Relaxed structures from a DFT study of these cases:
- a 2-atom W cluster on bare α-Al2O3(0001)
- a single W adatom on bare α-Al2O3(0001)
- a 3-atom W cluster on bare α-Al2O3(0001)
- a 4-atom W cluster on bare α-Al2O3(0001)
- a 5-atom W cluster on bare α-Al2O3(0001)
- a 6-atom W cluster on bare α-Al2O3(0001)

They can include metastable forms and reference structures, such as a clean host or a free molecule. Learned potentials proposed many of the starting structures, and made any amorphous part.

A slab (Al56O84W2), relaxed in r2SCAN+rVV10 with the first 35 atoms held:
142
Lattice="12.5758 0 0 -6.2879 10.891 0 0 0 25.3" pbc="T T F"
Al 0.001 0 2
Al 8.085 1.556 2
Al 3.594 3.112 2
Al -0.897 4.668 2
Al 7.187 6.224 2
Al 2.696 7.78 2
Al -1.796 9.336 2
O 11.002 0.59 2.137
O 1.299 1.069 2.137
O 3.871 1.453 2.137
O 6.511 2.146 2.137
O 9.383 2.625 2.137
O -0.621 3.009 2.137
O 2.019 3.702 2.137
O 4.892 4.181 2.137
O 7.464 4.565 2.137
O -2.472 5.258 2.137
O 0.401 5.737 2.137
O 2.972 6.121 2.137
O 5.612 6.814 2.137
O -4.091 7.293 2.137
O -1.519 7.677 2.137
O 1.121 8.369 2.137
O 3.994 8.848 2.137
O 6.565 9.233 2.137
O -3.37 9.925 2.137
O -0.498 10.404 2.137
O 2.074 10.789 2.137
Al 5.39 1.038 3.002
Al 0.899 2.593 3.002
Al 8.984 4.149 3.002
Al 4.492 5.705 3.002
Al 0.001 7.261 3.002
Al -4.49 8.817 3.002
Al 3.594 10.373 3.002
Al 2.692 0.515 3.285
Al 10.782 2.073 3.287
Al 6.294 3.627 3.284
Al 1.79 5.186 3.277
Al -2.692 6.743 3.285
Al 5.396 8.303 3.283
Al 0.897 9.857 3.285
O 4.279 0.07 4.287
O 6.789 0.572 4.288
O 9.593 0.936 4.286
O -0.219 1.615 4.283
O 2.296 2.105 4.27
O 5.101 2.514 4.302
O 7.869 3.174 4.284
O 10.382 3.67 4.276
O 0.615 4.042 4.269
O 3.393 4.725 4.282
O 5.896 5.23 4.293
O 8.7 5.598 4.28
O -1.111 6.29 4.271
O 1.417 6.787 4.283
O 4.202 7.158 4.278
O 6.961 7.825 4.295
O -3.095 8.34 4.28
O -0.286 8.718 4.283
O 2.479 9.411 4.273
O 4.994 9.895 4.282
O -4.783 10.256 4.274
Al 8.089 1.562 5.188
Al 3.563 3.088 5.167
Al -0.899 4.664 5.156
Al 7.213 6.211 5.197
Al 2.693 7.815 5.165
Al -1.805 9.338 5.182
Al -6.284 10.883 5.185
Al 4.504 5.714 5.501
Al 5.397 1.042 5.599
Al 0.88 2.567 5.615
Al 8.994 4.143 5.596
Al -0.008 7.278 5.599
Al -4.496 8.817 5.595
Al 3.599 10.39 5.594
O 1.116 0.94 6.445
O 2.216 3.594 6.422
O 0.216 5.628 6.417
O 8.371 0.106 6.49
O 11.179 0.483 6.488
O 3.889 1.692 6.474
O 6.683 2.048 6.497
O 9.208 2.531 6.493
O -0.611 3.238 6.47
O 7.485 4.771 6.481
O -2.29 5.149 6.47
O 3.022 6.296 6.482
O 5.73 6.668 6.534
O 8.29 7.19 6.487
O -1.521 7.896 6.459
O 1.32 8.254 6.465
O 3.805 8.76 6.467
O 6.569 9.428 6.485
O -3.199 9.815 6.483
O -0.676 10.309 6.49
O 4.685 4.211 6.616
Al 1.766 5.169 7.279
Al 2.672 0.527 7.488
Al 10.824 2.083 7.509
Al 6.319 3.626 7.539
Al -2.666 6.741 7.475
Al 5.39 8.32 7.511
Al 0.894 9.841 7.496
Al -0.884 4.665 7.738
Al 0.013 0.036 7.775
Al 8.102 1.55 7.769
Al 3.54 3.077 7.796
Al 7.22 6.214 7.804
Al 2.692 7.802 7.752
Al -1.783 9.323 7.766
Al 4.53 5.678 8.181
O 1.528 6.654 8.539
O 6.965 0.446 8.634
O 9.619 1.145 8.642
O -0.355 1.563 8.613
O 2.403 1.999 8.577
O 5.092 2.691 8.635
O -1.985 3.573 8.64
O 0.697 4.226 8.568
O 3.145 4.675 8.648
O 6.084 5.11 8.626
O 8.744 5.798 8.637
O -1.256 6.197 8.58
O 4.2 7.324 8.575
O 6.797 7.75 8.627
O -2.907 8.218 8.629
O -0.265 8.878 8.633
O 2.301 9.302 8.644
O 5.173 9.796 8.636
O -4.767 10.47 8.636
O -2.194 10.857 8.621
O 7.712 3.07 8.654
Al 5.389 1.036 8.791
Al 9.012 4.141 8.812
Al -4.481 8.816 8.779
Al 3.599 10.379 8.796
Al -0.016 7.249 9.098
Al 0.905 2.535 9.325
W 1.674 5.06 10.241
W 1.355 3.494 11.743

A slab (Al56O84W2, net moment 2 μB), relaxed in r2SCAN+rVV10 with the first 35 atoms held:
142
Lattice="12.5758 0 0 -6.2879 10.891 0 0 0 25.3" pbc="T T F"
Al 0.001 0 2
Al 8.085 1.556 2
Al 3.594 3.112 2
Al -0.897 4.668 2
Al 7.187 6.224 2
Al 2.696 7.78 2
Al -1.796 9.336 2
O 11.002 0.59 2.137
O 1.299 1.069 2.137
O 3.871 1.453 2.137
O 6.511 2.146 2.137
O 9.383 2.625 2.137
O -0.621 3.009 2.137
O 2.019 3.702 2.137
O 4.892 4.181 2.137
O 7.464 4.565 2.137
O -2.472 5.258 2.137
O 0.401 5.737 2.137
O 2.972 6.121 2.137
O 5.612 6.814 2.137
O -4.091 7.293 2.137
O -1.519 7.677 2.137
O 1.121 8.369 2.137
O 3.994 8.848 2.137
O 6.565 9.233 2.137
O -3.37 9.925 2.137
O -0.498 10.404 2.137
O 2.074 10.789 2.137
Al 5.39 1.038 3.002
Al 0.899 2.593 3.002
Al 8.984 4.149 3.002
Al 4.492 5.705 3.002
Al 0.001 7.261 3.002
Al -4.49 8.817 3.002
Al 3.594 10.373 3.002
Al 2.697 0.521 3.285
Al 10.785 2.08 3.283
Al 6.287 3.633 3.287
Al 1.795 5.181 3.285
Al -2.694 6.741 3.285
Al 5.395 8.295 3.286
Al 0.892 9.855 3.275
O 4.274 0.067 4.265
O 6.806 0.564 4.275
O 9.597 0.936 4.273
O -0.224 1.606 4.296
O 2.294 2.12 4.279
O 5.104 2.496 4.283
O 7.87 3.187 4.272
O 10.385 3.674 4.282
O 0.608 4.037 4.277
O 3.381 4.739 4.293
O 5.89 5.238 4.29
O 8.695 5.604 4.288
O -1.115 6.28 4.282
O 1.396 6.771 4.272
O 4.202 7.18 4.306
O 6.97 7.84 4.285
O -3.094 8.337 4.273
O -0.283 8.706 4.267
O 2.496 9.389 4.283
O 4.997 9.896 4.296
O -4.777 10.266 4.279
Al -1.801 9.335 5.149
Al 8.084 1.586 5.159
Al 3.585 3.114 5.192
Al -0.893 4.659 5.184
Al 7.189 6.227 5.19
Al 2.664 7.753 5.162
Al -6.26 10.882 5.197
Al 3.61 10.385 5.509
Al 5.379 1.06 5.605
Al 0.902 2.594 5.596
Al 8.986 4.167 5.595
Al 4.501 5.703 5.605
Al -0.024 7.238 5.602
Al -4.484 8.812 5.594
O 1.316 8.255 6.425
O -0.688 10.29 6.391
O 8.412 0.082 6.454
O 11.131 0.45 6.53
O 1.108 0.969 6.487
O 3.864 1.679 6.451
O 6.716 2.028 6.462
O 9.202 2.541 6.463
O -0.611 3.215 6.485
O 2.191 3.595 6.487
O 4.717 4.082 6.501
O 7.473 4.771 6.495
O -2.29 5.154 6.491
O 0.221 5.624 6.465
O 2.987 6.36 6.485
O 5.782 6.713 6.503
O 8.305 7.197 6.489
O -1.519 7.895 6.46
O 6.586 9.438 6.483
O -3.193 9.817 6.462
O 3.786 8.878 6.627
Al 0.859 9.846 7.25
Al 2.738 0.526 7.486
Al 10.786 2.102 7.499
Al 6.279 3.594 7.518
Al 1.792 5.184 7.488
Al -2.668 6.756 7.492
Al 5.427 8.297 7.54
Al 8.086 1.578 7.737
Al -1.799 9.357 7.726
Al 3.636 3.08 7.791
Al -0.884 4.7 7.773
Al 7.2 6.209 7.771
Al 2.659 7.765 7.786
Al -6.247 10.89 7.8
Al 3.639 10.356 8.24
O 6.937 0.399 8.493
O -0.235 8.899 8.534
O 9.601 1.12 8.565
O -0.385 1.536 8.626
O 2.48 2.001 8.636
O 5.146 2.603 8.641
O 7.7 3.07 8.643
O -2.009 3.577 8.636
O 0.627 4.26 8.64
O 3.206 4.633 8.625
O 6.067 5.107 8.644
O 8.723 5.811 8.638
O -1.265 6.226 8.637
O 1.534 6.686 8.62
O 4.194 7.367 8.643
O -2.887 8.242 8.631
O 2.219 9.379 8.63
O 5.198 9.782 8.634
O -4.728 10.469 8.638
O -2.139 10.888 8.556
O 6.816 7.735 8.653
Al 0.912 2.603 8.783
Al 8.989 4.153 8.799
Al 4.495 5.708 8.804
Al -4.465 8.812 8.815
Al 0 7.27 9.12
Al 5.403 0.98 9.261
W 0.886 10.045 10.215
W 8.537 0.209 11.626

A slab (Al56O84W2, net moment 2 μB), relaxed in PBEsol with the first 35 atoms held:
142
Lattice="12.5758 0 0 -6.2879 10.891 0 0 0 25.3" pbc="T T F"
Al 0.001 0 2
Al 8.085 1.556 2
Al 3.594 3.112 2
Al -0.897 4.668 2
Al 7.187 6.224 2
Al 2.696 7.78 2
Al -1.796 9.336 2
O 11.002 0.59 2.137
O 1.299 1.069 2.137
O 3.871 1.453 2.137
O 6.511 2.146 2.137
O 9.383 2.625 2.137
O -0.621 3.009 2.137
O 2.019 3.702 2.137
O 4.892 4.181 2.137
O 7.464 4.565 2.137
O -2.472 5.258 2.137
O 0.401 5.737 2.137
O 2.972 6.121 2.137
O 5.612 6.814 2.137
O -4.091 7.293 2.137
O -1.519 7.677 2.137
O 1.121 8.369 2.137
O 3.994 8.848 2.137
O 6.565 9.233 2.137
O -3.37 9.925 2.137
O -0.498 10.404 2.137
O 2.074 10.789 2.137
Al 5.39 1.038 3.002
Al 0.899 2.593 3.002
Al 8.984 4.149 3.002
Al 4.492 5.705 3.002
Al 0.001 7.261 3.002
Al -4.49 8.817 3.002
Al 3.594 10.373 3.002
Al 2.698 0.517 3.296
Al 10.774 2.073 3.29
Al 6.292 3.63 3.298
Al 1.801 5.193 3.295
Al -2.697 6.743 3.291
Al 5.386 8.298 3.3
Al 0.901 9.852 3.298
O 4.268 0.065 4.296
O 6.793 0.56 4.292
O 9.601 0.929 4.285
O -0.212 1.616 4.289
O 2.302 2.124 4.303
O 5.11 2.488 4.29
O 7.871 3.177 4.296
O 10.392 3.665 4.278
O 0.615 4.039 4.278
O 3.361 4.714 4.318
O 5.88 5.218 4.296
O 8.686 5.607 4.293
O -1.114 6.298 4.266
O 1.406 6.781 4.288
O 4.201 7.148 4.296
O 6.967 7.845 4.299
O -3.102 8.351 4.287
O -0.279 8.72 4.28
O 2.489 9.4 4.285
O 5.002 9.889 4.293
O -4.782 10.283 4.304
Al -0.898 4.69 5.131
Al 12.561 0 5.208
Al 8.095 1.548 5.194
Al 3.621 3.093 5.205
Al 7.163 6.213 5.199
Al 2.694 7.784 5.204
Al -1.784 9.339 5.186
Al 0.892 2.596 5.535
Al 5.405 1.034 5.612
Al 8.971 4.135 5.622
Al 4.471 5.706 5.618
Al 0.024 7.277 5.627
Al -4.494 8.831 5.571
Al 3.587 10.359 5.604
O -2.287 5.152 6.421
O 0.215 5.623 6.45
O -1.528 7.91 6.422
O 8.379 0.102 6.505
O 11.179 0.464 6.49
O 1.114 1.028 6.533
O 3.885 1.667 6.493
O 6.693 2.044 6.496
O 9.216 2.513 6.478
O -0.594 3.199 6.5
O 4.682 4.084 6.52
O 7.478 4.796 6.514
O 2.965 6.319 6.523
O 5.781 6.688 6.508
O 8.298 7.209 6.508
O 1.324 8.274 6.47
O 3.819 8.749 6.504
O 6.6 9.437 6.526
O -3.225 9.793 6.545
O -0.684 10.308 6.495
O 2.08 3.558 6.62
Al -2.68 6.759 7.33
Al 2.727 0.52 7.547
Al 10.766 2.062 7.486
Al 6.315 3.628 7.525
Al 5.378 8.28 7.518
Al 0.902 9.832 7.521
Al 1.749 5.252 7.585
Al -0.913 4.709 7.67
Al -0.006 0.013 7.827
Al 8.095 1.574 7.787
Al 3.608 3.115 7.832
Al 7.227 6.189 7.827
Al 2.653 7.777 7.812
Al -1.738 9.297 7.804
Al 0.933 2.619 8.271
O -1.278 6.301 8.452
Al -4.483 8.83 8.546
O -0.401 1.575 8.615
O 7.701 3.098 8.639
O -2.033 3.609 8.604
O 6.8 7.728 8.648
O -2.903 8.172 8.649
O -0.232 8.873 8.624
O 6.987 0.446 8.658
O 9.619 1.165 8.667
O 2.488 1.995 8.658
O 5.133 2.696 8.675
O 0.515 4.258 8.703
O 3.169 4.646 8.683
O 6.081 5.108 8.689
O 8.807 5.779 8.732
O 1.511 6.703 8.679
O 4.203 7.372 8.668
O 2.297 9.309 8.677
O 5.175 9.776 8.67
O -4.761 10.495 8.661
O -2.174 10.829 8.667
Al 5.406 1.026 8.818
Al 4.49 5.708 8.78
Al 3.596 10.382 8.785
Al 8.925 4.072 9.359
Al 0.018 7.306 9.397
W -2.149 6.227 10.301
W -1.466 4.148 10.578

A slab (Al56O84W2, net moment 2 μB), relaxed in rev-vdW-DF2 with the first 35 atoms held:
142
Lattice="12.5758 0 0 -6.2879 10.891 0 0 0 25.3" pbc="T T F"
Al 0.001 0 2
Al 8.085 1.556 2
Al 3.594 3.112 2
Al -0.897 4.668 2
Al 7.187 6.224 2
Al 2.696 7.78 2
Al -1.796 9.336 2
O 11.002 0.59 2.137
O 1.299 1.069 2.137
O 3.871 1.453 2.137
O 6.511 2.146 2.137
O 9.383 2.625 2.137
O -0.621 3.009 2.137
O 2.019 3.702 2.137
O 4.892 4.181 2.137
O 7.464 4.565 2.137
O -2.472 5.258 2.137
O 0.401 5.737 2.137
O 2.972 6.121 2.137
O 5.612 6.814 2.137
O -4.091 7.293 2.137
O -1.519 7.677 2.137
O 1.121 8.369 2.137
O 3.994 8.848 2.137
O 6.565 9.233 2.137
O -3.37 9.925 2.137
O -0.498 10.404 2.137
O 2.074 10.789 2.137
Al 5.39 1.038 3.002
Al 0.899 2.593 3.002
Al 8.984 4.149 3.002
Al 4.492 5.705 3.002
Al 0.001 7.261 3.002
Al -4.49 8.817 3.002
Al 3.594 10.373 3.002
Al 2.698 0.516 3.304
Al 10.774 2.073 3.298
Al 6.292 3.63 3.305
Al 1.801 5.192 3.303
Al -2.698 6.744 3.299
Al 5.387 8.297 3.308
Al 0.9 9.852 3.305
O 4.27 0.067 4.301
O 6.794 0.559 4.3
O 9.6 0.932 4.295
O -0.212 1.616 4.3
O 2.303 2.125 4.314
O 5.112 2.489 4.298
O 7.871 3.176 4.306
O 10.393 3.665 4.289
O 0.615 4.041 4.291
O 3.361 4.713 4.327
O 5.882 5.218 4.306
O 8.688 5.605 4.301
O -1.115 6.295 4.277
O 1.406 6.781 4.298
O 4.201 7.149 4.305
O 6.966 7.845 4.308
O -3.1 8.348 4.297
O -0.281 8.72 4.292
O 2.486 9.399 4.295
O 4.998 9.889 4.299
O -4.782 10.284 4.314
Al -0.898 4.69 5.147
Al 8.093 1.548 5.204
Al 3.624 3.093 5.214
Al 7.168 6.218 5.207
Al 2.694 7.782 5.213
Al -1.79 9.341 5.197
Al 6.271 10.886 5.215
Al 5.406 1.032 5.628
Al 0.894 2.595 5.555
Al 8.97 4.135 5.636
Al 4.475 5.706 5.636
Al 0.02 7.278 5.641
Al -4.493 8.831 5.609
Al 3.585 10.36 5.623
O -2.289 5.152 6.449
O 8.374 0.103 6.522
O 11.177 0.469 6.506
O 3.885 1.667 6.508
O 6.693 2.045 6.511
O 9.217 2.515 6.5
O -0.596 3.199 6.522
O 4.686 4.081 6.537
O 7.475 4.791 6.531
O 0.214 5.628 6.474
O 2.964 6.319 6.537
O 5.785 6.696 6.526
O 8.3 7.197 6.52
O -1.531 7.904 6.451
O 1.322 8.274 6.491
O 3.819 8.747 6.52
O 6.583 9.445 6.531
O -3.206 9.807 6.542
O -0.677 10.306 6.511
O 1.119 1.023 6.554
O 2.084 3.561 6.641
Al -2.687 6.756 7.362
Al 10.766 2.061 7.504
Al 6.314 3.627 7.539
Al 5.381 8.285 7.527
Al 0.9 9.833 7.537
Al 2.732 0.513 7.552
Al 1.756 5.252 7.599
Al -0.912 4.709 7.697
Al 12.569 0.006 7.835
Al 8.092 1.571 7.807
Al 3.613 3.114 7.85
Al 7.225 6.195 7.84
Al 2.66 7.778 7.829
Al -1.744 9.301 7.818
Al 0.937 2.617 8.327
O -1.284 6.293 8.509
O -0.398 1.568 8.64
O -2.033 3.612 8.646
O -0.237 8.873 8.647
O 6.982 0.449 8.689
O 9.617 1.16 8.695
O 2.495 1.989 8.682
O 5.134 2.69 8.703
O 7.7 3.096 8.661
O 0.522 4.26 8.724
O 3.178 4.645 8.712
O 6.08 5.114 8.715
O 1.518 6.705 8.702
O 4.208 7.369 8.693
O 6.801 7.729 8.689
O -2.908 8.186 8.689
O 2.303 9.311 8.703
O 5.174 9.78 8.701
O -4.763 10.488 8.689
O -2.172 10.829 8.696
O 8.796 5.78 8.758
Al -4.487 8.827 8.781
Al 5.404 1.025 8.903
Al 4.492 5.709 8.877
Al 3.598 10.383 8.88
Al 8.916 4.078 9.377
Al 0.029 7.311 9.421
W -2.13 6.223 10.384
W -1.491 4.119 10.654

A slab (Al56O84W2, net moment 2 μB), relaxed in PBEsol with the first 35 atoms held:
142
Lattice="12.5758 0 0 -6.2879 10.891 0 0 0 25.3" pbc="T T F"
Al 0.001 0 2
Al 8.085 1.556 2
Al 3.594 3.112 2
Al -0.897 4.668 2
Al 7.187 6.224 2
Al 2.696 7.78 2
Al -1.796 9.336 2
O 11.002 0.59 2.137
O 1.299 1.069 2.137
O 3.871 1.453 2.137
O 6.511 2.146 2.137
O 9.383 2.625 2.137
O -0.621 3.009 2.137
O 2.019 3.702 2.137
O 4.892 4.181 2.137
O 7.464 4.565 2.137
O -2.472 5.258 2.137
O 0.401 5.737 2.137
O 2.972 6.121 2.137
O 5.612 6.814 2.137
O -4.091 7.293 2.137
O -1.519 7.677 2.137
O 1.121 8.369 2.137
O 3.994 8.848 2.137
O 6.565 9.233 2.137
O -3.37 9.925 2.137
O -0.498 10.404 2.137
O 2.074 10.789 2.137
Al 5.39 1.038 3.002
Al 0.899 2.593 3.002
Al 8.984 4.149 3.002
Al 4.492 5.705 3.002
Al 0.001 7.261 3.002
Al -4.49 8.817 3.002
Al 3.594 10.373 3.002
Al 2.698 0.521 3.296
Al 10.785 2.08 3.294
Al 6.286 3.632 3.298
Al 1.795 5.181 3.297
Al -2.693 6.741 3.296
Al 5.395 8.295 3.297
Al 0.892 9.856 3.286
O 4.273 0.069 4.274
O 6.805 0.562 4.284
O 9.598 0.937 4.281
O -0.225 1.607 4.305
O 2.293 2.119 4.288
O 5.106 2.497 4.293
O 7.87 3.19 4.281
O 10.385 3.673 4.292
O 0.611 4.037 4.287
O 3.379 4.741 4.304
O 5.889 5.236 4.3
O 8.697 5.606 4.297
O -1.117 6.281 4.292
O 1.395 6.768 4.282
O 4.205 7.179 4.317
O 6.968 7.842 4.295
O -3.096 8.335 4.282
O -0.28 8.705 4.276
O 2.494 9.39 4.29
O 4.998 9.894 4.305
O -4.775 10.267 4.289
Al 8.084 1.587 5.17
Al 3.585 3.113 5.206
Al -0.892 4.66 5.197
Al 7.189 6.227 5.203
Al 2.665 7.753 5.175
Al -1.801 9.334 5.16
Al -6.261 10.883 5.211
Al 3.61 10.385 5.519
Al 5.38 1.06 5.62
Al 0.902 2.594 5.608
Al 8.987 4.168 5.608
Al 4.501 5.702 5.619
Al -0.024 7.239 5.617
Al -4.485 8.813 5.608
O 1.318 8.254 6.444
O -0.689 10.288 6.405
O 8.416 0.082 6.471
O 11.13 0.45 6.548
O 1.108 0.971 6.508
O 3.862 1.679 6.468
O 6.718 2.029 6.476
O 9.205 2.543 6.482
O -0.609 3.214 6.506
O 2.189 3.594 6.51
O 4.72 4.082 6.523
O 7.474 4.77 6.515
O -2.292 5.155 6.513
O 0.222 5.624 6.484
O 2.989 6.359 6.506
O 5.778 6.713 6.524
O 8.304 7.201 6.511
O -1.521 7.895 6.477
O 6.585 9.438 6.505
O -3.196 9.819 6.483
O 3.785 8.881 6.649
Al 0.859 9.846 7.273
Al 2.739 0.527 7.513
Al 10.786 2.103 7.526
Al 6.281 3.59 7.547
Al 1.792 5.184 7.515
Al -2.666 6.759 7.519
Al 5.424 8.299 7.569
Al -1.798 9.36 7.75
Al 8.087 1.578 7.761
Al 3.64 3.075 7.819
Al -0.883 4.701 7.799
Al 7.198 6.209 7.797
Al 2.655 7.767 7.814
Al -6.248 10.89 7.828
Al 3.638 10.361 8.241
O 6.937 0.395 8.513
O 9.601 1.125 8.6
O -0.232 8.897 8.559
O -2.142 10.888 8.59
O -0.394 1.534 8.659
O 2.489 1.994 8.673
O 5.151 2.603 8.676
O 7.692 3.063 8.681
O -2.001 3.573 8.67
O 0.628 4.272 8.677
O 3.199 4.627 8.657
O 6.076 5.1 8.679
O 8.725 5.823 8.671
O -1.272 6.223 8.672
O 1.54 6.681 8.657
O 4.192 7.377 8.677
O 6.804 7.731 8.69
O -2.876 8.239 8.666
O 2.215 9.384 8.668
O 5.197 9.781 8.671
O -4.726 10.479 8.674
Al 0.913 2.604 8.766
Al 8.989 4.155 8.782
Al 4.496 5.708 8.789
Al -4.465 8.811 8.801
Al -0.001 7.267 9.157
Al 5.406 0.976 9.314
W 0.874 10.039 10.232
W 8.422 0.096 11.772

A slab (Al56O84W2, net moment 2 μB), relaxed in rev-vdW-DF2 with the first 35 atoms held:
142
Lattice="12.5758 0 0 -6.2879 10.891 0 0 0 25.3" pbc="T T F"
Al 0.001 0 2
Al 8.085 1.556 2
Al 3.594 3.112 2
Al -0.897 4.668 2
Al 7.187 6.224 2
Al 2.696 7.78 2
Al -1.796 9.336 2
O 11.002 0.59 2.137
O 1.299 1.069 2.137
O 3.871 1.453 2.137
O 6.511 2.146 2.137
O 9.383 2.625 2.137
O -0.621 3.009 2.137
O 2.019 3.702 2.137
O 4.892 4.181 2.137
O 7.464 4.565 2.137
O -2.472 5.258 2.137
O 0.401 5.737 2.137
O 2.972 6.121 2.137
O 5.612 6.814 2.137
O -4.091 7.293 2.137
O -1.519 7.677 2.137
O 1.121 8.369 2.137
O 3.994 8.848 2.137
O 6.565 9.233 2.137
O -3.37 9.925 2.137
O -0.498 10.404 2.137
O 2.074 10.789 2.137
Al 5.39 1.038 3.002
Al 0.899 2.593 3.002
Al 8.984 4.149 3.002
Al 4.492 5.705 3.002
Al 0.001 7.261 3.002
Al -4.49 8.817 3.002
Al 3.594 10.373 3.002
Al 2.697 0.521 3.304
Al 10.785 2.08 3.303
Al 6.286 3.633 3.306
Al 1.795 5.181 3.304
Al -2.694 6.741 3.304
Al 5.395 8.295 3.306
Al 0.892 9.855 3.295
O 4.273 0.069 4.283
O 6.806 0.562 4.293
O 9.599 0.937 4.291
O -0.225 1.607 4.315
O 2.294 2.118 4.298
O 5.105 2.498 4.302
O 7.869 3.188 4.291
O 10.386 3.672 4.3
O 0.61 4.039 4.296
O 3.379 4.74 4.311
O 5.89 5.236 4.309
O 8.697 5.605 4.307
O -1.117 6.281 4.302
O 1.396 6.769 4.291
O 4.205 7.181 4.327
O 6.968 7.841 4.305
O -3.093 8.334 4.292
O -0.281 8.707 4.286
O 2.493 9.389 4.302
O 4.998 9.893 4.317
O -4.775 10.267 4.297
Al 8.084 1.584 5.181
Al 3.585 3.114 5.217
Al -0.894 4.659 5.208
Al 7.189 6.227 5.214
Al 2.665 7.753 5.187
Al -1.802 9.336 5.174
Al -6.26 10.883 5.221
Al 3.611 10.384 5.545
Al 5.379 1.06 5.633
Al 0.903 2.594 5.628
Al 8.985 4.166 5.627
Al 4.501 5.702 5.638
Al -0.024 7.239 5.632
Al -4.484 8.811 5.627
O -0.689 10.29 6.427
O 8.408 0.082 6.488
O 1.113 0.967 6.524
O 3.863 1.678 6.489
O 6.714 2.031 6.497
O 9.206 2.538 6.499
O -0.613 3.214 6.521
O 2.192 3.599 6.526
O 4.72 4.082 6.538
O 7.468 4.768 6.533
O -2.29 5.156 6.527
O 0.224 5.625 6.504
O 2.986 6.359 6.524
O 5.782 6.716 6.541
O 8.307 7.194 6.527
O -1.521 7.893 6.499
O 1.316 8.257 6.466
O 6.583 9.437 6.521
O -3.194 9.82 6.5
O 11.136 0.456 6.567
O 3.789 8.875 6.67
Al 0.856 9.848 7.296
Al 2.74 0.526 7.53
Al 10.787 2.103 7.538
Al 1.793 5.183 7.533
Al -2.669 6.755 7.535
Al 6.278 3.594 7.564
Al 5.428 8.296 7.582
Al 0.046 -0.001 7.843
Al 8.085 1.578 7.777
Al 3.636 3.08 7.839
Al -0.885 4.699 7.818
Al 7.199 6.207 7.817
Al 2.658 7.763 7.834
Al -1.799 9.358 7.776
Al 3.645 10.357 8.327
O 6.935 0.396 8.545
O 9.599 1.126 8.628
O -0.234 8.898 8.598
O -2.142 10.889 8.617
O -0.39 1.533 8.686
O 2.484 1.999 8.701
O 5.146 2.607 8.702
O 7.695 3.063 8.707
O -2.005 3.573 8.697
O 0.627 4.265 8.703
O 3.202 4.63 8.69
O 6.072 5.104 8.708
O 8.723 5.814 8.701
O -1.273 6.22 8.696
O 1.538 6.683 8.685
O 4.193 7.372 8.709
O 6.812 7.73 8.716
O -2.883 8.238 8.695
O 2.222 9.379 8.708
O 5.21 9.778 8.702
O -4.726 10.474 8.702
Al 0.911 2.602 8.869
Al 8.989 4.15 8.883
Al 4.496 5.708 8.89
Al -4.466 8.811 8.899
Al -0.005 7.264 9.194
Al 5.399 0.982 9.348
W 0.891 10.068 10.29
W 8.42 0.258 11.772
